Relaxed structures: Cmcm Hf3AlN(001) on Im-3m Ta(110)

5 cells of Hf3AlN(001) on 12 of Ta(110), with [5-10] along [2-21]; the film is strained by +0.8% and −2.0% in the plane and +0.9% along its normal. The learned potential PET-MAD placed the film on the substrate, for up to three pairs of terminations. DFT then relaxed up to 6 Å on each side of the interface, with the rest of the substrate held and the rest of the film rigid, and the same atoms of each slab alone.

The interface (15 Al, 45 Hf, 15 N and 60 Ta atoms), relaxed in r2SCAN+rVV10:
135
Lattice="-5.7054 8.0687 0 -5.7054 -8.0687 0 0 0 38.4" pbc="T T F"
Ta -6.656 -5.382 7.678
Ta -7.607 -2.692 7.678
Ta -4.754 -2.692 7.678
Ta -8.557 -0.003 7.678
Ta -5.705 -0.003 7.678
Ta -2.852 -0.003 7.678
Ta -9.508 2.687 7.678
Ta -6.656 2.687 7.678
Ta -3.803 2.687 7.678
Ta -7.607 5.376 7.678
Ta -4.754 5.376 7.678
Ta -5.705 8.066 7.678
Ta -4.754 -6.725 9.883
Ta -5.705 -4.035 9.883
Ta -2.852 -4.035 9.883
Ta -9.509 -1.346 9.883
Ta -6.656 -1.346 9.883
Ta -3.803 -1.346 9.883
Ta -0.951 -1.346 9.883
Ta -7.607 1.344 9.883
Ta -4.754 1.344 9.883
Ta -1.902 1.344 9.883
Ta -5.705 4.034 9.883
Ta -2.852 4.034 9.883
Ta -6.656 -5.379 12.248
Ta -3.804 -5.379 12.248
Ta -7.607 -2.69 12.248
Ta -4.755 -2.69 12.248
Ta -1.902 -2.69 12.248
Ta -8.558 0 12.248
Ta -5.705 0 12.248
Ta -2.853 0 12.248
Ta 0 0 12.248
Ta -6.656 2.69 12.248
Ta -3.804 2.69 12.248
Ta -4.755 5.379 12.248
Ta -5.675 -4.024 14.438
Ta -2.893 3.98 14.429
Ta -6.665 -1.331 14.486
Ta -8.488 4.014 14.493
Ta -9.583 -1.325 14.598
Ta -3.809 -1.341 14.582
Ta -0.94 -1.287 14.584
Ta -10.429 1.337 14.579
Ta -7.578 1.328 14.593
Ta -1.908 1.35 14.56
Ta -4.768 1.331 14.677
Ta -5.702 4.064 14.651
Ta -7.878 -2.698 16.5
Ta -6.489 -5.169 16.643
Ta -2.091 -2.615 16.707
Ta -4.801 -2.949 16.798
Ta -8.704 -0.095 16.929
Ta -3.022 0.15 16.941
Ta -9.164 2.657 16.857
Ta -3.632 2.873 16.97
Ta -5.798 -7.764 17.122
Ta -5.817 -0.439 17.148
Ta -6.326 2.527 17.06
Ta -5.092 5.541 17.214
Hf -7.387 -2.465 19.14
Hf -1.69 -0.923 19.225
Hf -1.765 2.284 19.177
Hf -7.479 4.054 19.183
Hf -7.489 0.836 19.279
N -5.944 -7.391 19.446
N -5.984 -0.759 19.444
N -6.033 2.449 19.478
N -5.866 5.571 19.505
Hf -4.56 -5.676 19.557
N -6.008 -4.075 19.56
Hf -4.455 -2.385 19.625
Hf -4.489 0.84 19.62
Hf -10.133 -0.853 19.738
Hf -4.489 3.944 19.738
Hf -6.424 -4.078 21.709
Al -3.141 -4.091 21.656
Al -8.777 -2.466 21.69
Hf -6.418 -0.828 21.68
Al -3.126 -0.804 21.676
Al -8.847 0.821 21.71
Hf -0.679 0.778 21.693
Hf -6.416 2.395 21.717
Al -3.098 2.352 21.706
Hf -6.415 5.603 21.709
Hf -4.513 -5.678 23.605
Hf -4.506 -2.451 23.565
Hf -10.203 -0.844 23.569
Hf -4.51 0.773 23.591
Hf -4.499 4 23.575
N -5.982 -7.296 23.929
N -5.982 -4.068 23.929
N -5.982 -0.84 23.929
N -5.982 2.387 23.929
N -5.982 5.614 23.929
Hf -7.453 -2.453 24.279
Hf -1.748 -0.839 24.279
Hf -7.453 0.774 24.279
Hf -1.748 2.388 24.279
Hf -7.454 4.002 24.279
Al -3.181 -2.455 26.143
Al -8.887 -0.841 26.143
Al -3.181 0.773 26.143
Al -8.887 2.386 26.143
Al -3.181 4 26.143
Hf -5.538 -7.294 26.151
Hf -5.538 -4.066 26.151
Hf -5.538 -0.839 26.151
Hf -5.538 2.389 26.151
Hf -5.538 5.616 26.151
Hf -7.466 -2.454 28.021
Hf -1.761 -0.84 28.021
Hf -7.466 0.774 28.021
Hf -1.761 2.387 28.021
Hf -7.466 4.001 28.021
N -5.996 -7.294 28.339
N -5.996 -4.067 28.339
N -5.996 -0.839 28.339
N -5.996 2.388 28.339
N -5.996 5.616 28.339
Hf -4.506 -5.681 28.73
Hf -4.506 -2.454 28.73
Hf -10.212 -0.84 28.73
Hf -4.506 0.774 28.73
Hf -4.506 4.001 28.73
Hf -6.466 -4.067 30.486
Hf -6.466 -0.84 30.486
Hf -0.76 0.774 30.486
Hf -6.466 2.388 30.486
Hf -6.466 5.615 30.486
Al -3.164 -4.067 30.716
Al -8.87 -2.453 30.716
Al -3.164 -0.839 30.716
Al -8.87 0.774 30.716
Al -3.164 2.388 30.716

The strained slab of Cmcm Hf3AlN(001) alone (15 Al, 45 Hf and 15 N atoms), relaxed in r2SCAN+rVV10:
75
Lattice="-5.7054 8.0687 0 -5.7054 -8.0687 0 0 0 25.6" pbc="T T F"
Hf -7.476 -2.445 7.042
Hf -1.77 -0.831 7.042
Hf -7.476 0.782 7.042
Hf -1.77 2.396 7.042
Hf -7.476 4.01 7.042
N -6.022 -7.286 7.207
N -6.022 -4.059 7.207
N -6.022 -0.831 7.207
N -6.022 2.396 7.207
N -6.022 5.624 7.207
Hf -4.535 -5.673 7.661
Hf -4.535 -2.445 7.661
Hf -10.24 -0.831 7.661
Hf -4.535 0.782 7.661
Hf -4.535 4.01 7.661
Hf -6.441 -4.059 9.543
Al -3.102 -4.059 9.532
Al -8.807 -2.445 9.532
Hf -6.441 -0.831 9.543
Al -3.102 -0.831 9.532
Al -8.807 0.782 9.532
Hf -0.736 0.782 9.543
Hf -6.441 2.396 9.543
Al -3.102 2.396 9.532
Hf -6.441 5.623 9.543
Hf -4.486 -5.673 11.412
Hf -4.486 -2.445 11.412
Hf -10.191 -0.832 11.412
Hf -4.486 0.782 11.412
Hf -4.486 4.01 11.412
N -5.965 -7.287 11.762
N -5.965 -4.059 11.762
N -5.965 -0.832 11.762
N -5.965 2.395 11.762
N -5.965 5.623 11.762
Hf -7.436 -2.445 12.112
Hf -1.731 -0.831 12.112
Hf -7.436 0.783 12.112
Hf -1.731 2.397 12.112
Hf -7.436 4.01 12.112
Hf -5.52 -7.285 13.985
Hf -5.52 -4.058 13.985
Al -3.164 -2.446 13.976
Al -8.869 -0.833 13.976
Hf -5.52 -0.83 13.985
Al -3.164 0.781 13.976
Al -8.869 2.395 13.976
Hf -5.52 2.397 13.985
Al -3.164 4.009 13.976
Hf -5.52 5.625 13.985
Hf -7.449 -2.445 15.854
Hf -1.744 -0.832 15.854
Hf -7.449 0.782 15.854
Hf -1.744 2.396 15.854
Hf -7.449 4.01 15.854
N -5.979 -7.286 16.172
N -5.979 -4.058 16.172
N -5.979 -0.831 16.172
N -5.979 2.397 16.172
N -5.979 5.624 16.172
Hf -4.489 -5.673 16.563
Hf -4.489 -2.445 16.563
Hf -10.195 -0.831 16.563
Hf -4.489 0.782 16.563
Hf -4.489 4.01 16.563
Hf -6.449 -4.059 18.319
Hf -6.449 -0.831 18.319
Hf -0.743 0.782 18.319
Hf -6.449 2.396 18.319
Hf -6.449 5.624 18.319
Al -3.147 -4.058 18.55
Al -8.852 -2.445 18.55
Al -3.147 -0.831 18.55
Al -8.852 0.783 18.55
Al -3.147 2.397 18.55

The interface (15 Al, 45 Hf, 15 N and 60 Ta atoms), relaxed in r2SCAN+rVV10:
135
Lattice="-5.7054 8.0687 0 -5.7054 -8.0687 0 0 0 38.4" pbc="T T F"
Ta -6.656 -5.382 7.673
Ta -7.607 -2.692 7.673
Ta -4.754 -2.692 7.673
Ta -8.557 -0.003 7.673
Ta -5.705 -0.003 7.673
Ta -2.852 -0.003 7.673
Ta -9.508 2.687 7.673
Ta -6.656 2.687 7.673
Ta -3.803 2.687 7.673
Ta -7.607 5.376 7.673
Ta -4.754 5.376 7.673
Ta -5.705 8.066 7.673
Ta -4.754 -6.725 9.879
Ta -5.705 -4.035 9.879
Ta -2.852 -4.035 9.879
Ta -9.509 -1.346 9.879
Ta -6.656 -1.346 9.879
Ta -3.803 -1.346 9.879
Ta -0.951 -1.346 9.879
Ta -7.607 1.344 9.879
Ta -4.754 1.344 9.879
Ta -1.902 1.344 9.879
Ta -5.705 4.034 9.879
Ta -2.852 4.034 9.879
Ta -6.656 -5.379 12.243
Ta -3.804 -5.379 12.243
Ta -7.607 -2.69 12.243
Ta -4.755 -2.69 12.243
Ta -1.902 -2.69 12.243
Ta -8.558 0 12.243
Ta -5.705 0 12.243
Ta -2.853 0 12.243
Ta 0 0 12.243
Ta -6.656 2.69 12.243
Ta -3.804 2.69 12.243
Ta -4.755 5.379 12.243
Ta -6.687 -1.346 14.549
Ta -7.655 1.315 14.478
Ta -4.729 1.346 14.494
Ta -1.855 1.378 14.517
Ta -5.699 4.053 14.523
Ta -4.766 -6.714 14.623
Ta -5.722 -4.003 14.584
Ta -2.902 -4.024 14.561
Ta -9.529 -1.378 14.64
Ta -3.791 -1.359 14.555
Ta -2.877 4.032 14.579
Ta -6.629 6.737 14.584
Ta -6.811 2.626 16.563
Ta -5.577 0.104 16.743
Ta -6.771 -5.266 16.834
Ta -2.558 0.003 16.761
Ta -3.916 2.465 16.831
Ta -7.716 -2.582 16.921
Ta -4.824 -2.523 16.938
Ta -8.473 0.094 16.903
Ta -7.675 5.28 16.851
Ta -3.982 -5.225 17.022
Ta -11.233 0 17.093
Ta -4.898 5.119 17.097
Al -3.738 -0.493 19.065
Al -3.384 -3.485 19.243
Al -9.209 -1.642 19.15
Al -3.286 3.499 19.183
Hf -6.417 -3.404 19.327
Hf -6.7 -0.263 19.341
Al -9.164 1.366 19.265
Hf -1.216 1.37 19.339
Hf -6.585 3.084 19.257
Hf -6.715 6.349 19.338
Hf -4.726 1.434 21.115
Hf -4.754 -5.062 21.231
Hf -10.502 -0.162 21.244
Hf -4.779 4.714 21.235
Hf -4.762 -1.817 21.29
N -6.219 3.052 21.512
N -6.27 -6.628 21.574
N -6.244 -3.428 21.605
N -6.236 -0.174 21.576
N -6.267 6.289 21.573
Hf -7.731 -5.008 21.831
Hf -7.717 -1.798 21.829
Hf -2.057 -0.179 21.842
Hf -7.691 1.439 21.823
Hf -7.712 4.655 21.848
Al -3.431 1.453 23.748
Hf -5.796 -6.633 23.775
Hf -5.783 -3.417 23.783
Al -3.411 -1.803 23.777
Al -9.124 -0.172 23.753
Hf -5.768 -0.167 23.765
Al -9.12 3.039 23.752
Hf -5.774 3.053 23.755
Al -3.421 4.672 23.759
Hf -5.794 6.28 23.773
Hf -7.717 -5.017 25.65
Hf -7.717 -1.789 25.65
Hf -2.012 -0.176 25.65
Hf -7.717 1.438 25.65
Hf -7.717 4.666 25.65
N -6.245 -6.632 25.996
N -6.245 -3.405 25.996
N -6.245 -0.177 25.996
N -6.245 3.05 25.996
N -6.245 6.278 25.996
Hf -4.767 -5.016 26.327
Hf -4.767 -1.788 26.327
Hf -10.472 -0.175 26.327
Hf -4.767 1.439 26.327
Hf -4.767 4.667 26.327
Hf -6.668 -6.629 28.222
Hf -6.668 -3.401 28.222
Al -3.368 -3.4 28.23
Al -9.073 -1.787 28.23
Hf -6.668 -0.174 28.222
Al -3.368 -0.173 28.23
Al -9.073 1.441 28.23
Hf -6.668 3.054 28.222
Al -3.368 3.055 28.23
Hf -6.668 6.281 28.222
Hf -4.797 -5.015 30.135
Hf -4.797 -1.787 30.135
Hf -10.502 -0.174 30.135
Hf -4.797 1.44 30.135
Hf -4.797 4.668 30.135
N -6.295 -6.626 30.566
N -6.295 -3.398 30.566
N -6.295 -0.171 30.566
N -6.295 3.056 30.566
N -6.295 6.284 30.566
Hf -7.738 -5.013 30.708
Hf -7.738 -1.786 30.708
Hf -2.033 -0.172 30.708
Hf -7.738 1.442 30.708
Hf -7.738 4.669 30.708

The strained slab of Cmcm Hf3AlN(001) alone (15 Al, 45 Hf and 15 N atoms), relaxed in r2SCAN+rVV10:
75
Lattice="-5.7054 8.0687 0 -5.7054 -8.0687 0 0 0 25.6" pbc="T T F"
Al -3.358 -3.395 7.06
Al -9.063 -1.781 7.06
Al -3.358 -0.167 7.06
Al -9.063 1.447 7.06
Al -3.358 3.06 7.06
Hf -6.673 -6.622 7.283
Hf -6.672 -3.395 7.283
Hf -6.673 -0.167 7.283
Hf -6.673 3.06 7.283
Hf -6.673 6.288 7.283
Hf -4.744 -5.009 9.025
Hf -4.743 -1.781 9.025
Hf -10.449 -0.167 9.025
Hf -4.744 1.446 9.025
Hf -4.744 4.674 9.025
N -6.251 -6.622 9.415
N -6.251 -3.395 9.415
N -6.251 -0.167 9.415
N -6.251 3.06 9.415
N -6.251 6.288 9.415
Hf -7.724 -5.008 9.759
Hf -7.724 -1.781 9.758
Hf -2.018 -0.167 9.759
Hf -7.724 1.446 9.759
Hf -7.724 4.674 9.759
Hf -5.797 -6.622 11.615
Hf -5.797 -3.395 11.615
Al -3.448 -1.781 11.619
Al -9.153 -0.167 11.619
Hf -5.797 -0.167 11.616
Al -3.448 1.446 11.619
Al -9.153 3.06 11.619
Hf -5.797 3.06 11.616
Al -3.448 4.674 11.619
Hf -5.797 6.288 11.616
Hf -7.725 -5.008 13.497
Hf -7.725 -1.781 13.497
Hf -2.02 -0.167 13.497
Hf -7.725 1.447 13.497
Hf -7.725 4.674 13.497
N -6.252 -6.623 13.843
N -6.252 -3.396 13.843
N -6.252 -0.169 13.843
N -6.252 3.059 13.843
N -6.252 6.286 13.843
Hf -4.775 -5.007 14.174
Hf -4.775 -1.78 14.174
Hf -10.48 -0.166 14.174
Hf -4.775 1.448 14.174
Hf -4.775 4.675 14.174
Hf -6.675 -6.62 16.069
Hf -6.675 -3.393 16.069
Al -3.376 -3.392 16.077
Al -9.081 -1.778 16.077
Hf -6.675 -0.165 16.069
Al -3.376 -0.164 16.077
Al -9.081 1.449 16.077
Hf -6.675 3.062 16.069
Al -3.376 3.063 16.077
Hf -6.675 6.29 16.069
Hf -4.805 -5.006 17.982
Hf -4.805 -1.779 17.982
Hf -10.51 -0.165 17.982
Hf -4.805 1.449 17.982
Hf -4.805 4.676 17.982
N -6.303 -6.617 18.413
N -6.303 -3.39 18.413
N -6.303 -0.163 18.413
N -6.303 3.065 18.413
N -6.303 6.293 18.413
Hf -7.746 -5.005 18.555
Hf -7.746 -1.777 18.555
Hf -2.041 -0.163 18.555
Hf -7.746 1.451 18.555
Hf -7.746 4.678 18.555
